Relaxed crystal structures

TlVO3 (Pbcm), relaxed in r2SCAN+U:
{"group": "Pbcm", "cell": {"a": 5.243, "b": 11.071, "c": 5.744}, "sites": [["Tl", "4d", 0.9357, 0.4026, 0.25], ["V", "4d", 0.467, 0.1652, 0.25], ["O", "4d", 0.1527, 0.1548, 0.25], ["O", "4d", 0.5905, 0.0297, 0.25], ["O", "4c", 0.5752, 0.25, 0]]}

PbVO4 (C2/c), relaxed in r2SCAN+U:
{"group": "C2/c", "cell": {"a": 9.85, "b": 5.214, "c": 15.146, "beta": 89.17}, "sites": [["Pb", "4a", 0, 0, 0], ["Pb", "4e", 0, 0.9527, 0.25], ["V", "8f", 0.3185, -0.0232, 0.1135], ["O", "8f", 0.1419, -0.0718, 0.1047], ["O", "8f", 0.3941, 0.6728, 0.1086], ["O", "8f", 0.3837, 0.1525, 0.0299], ["O", "8f", 0.3526, 0.1078, 0.2106]]}

SrPbV2O8 (C2/c), relaxed in r2SCAN+U:
{"group": "C2/c", "cell": {"a": 9.823, "b": 5.253, "c": 14.959, "beta": 88.5}, "sites": [["Pb", "4a", 0, 0, 0], ["Sr", "4e", 0, 0.962, 0.25], ["V", "8f", 0.3176, -0.0258, 0.1147], ["O", "8f", 0.1431, -0.0861, 0.1019], ["O", "8f", 0.403, 0.6798, 0.1136], ["O", "8f", 0.3842, 0.1583, 0.0319], ["O", "8f", 0.3395, 0.1052, 0.2132]]}
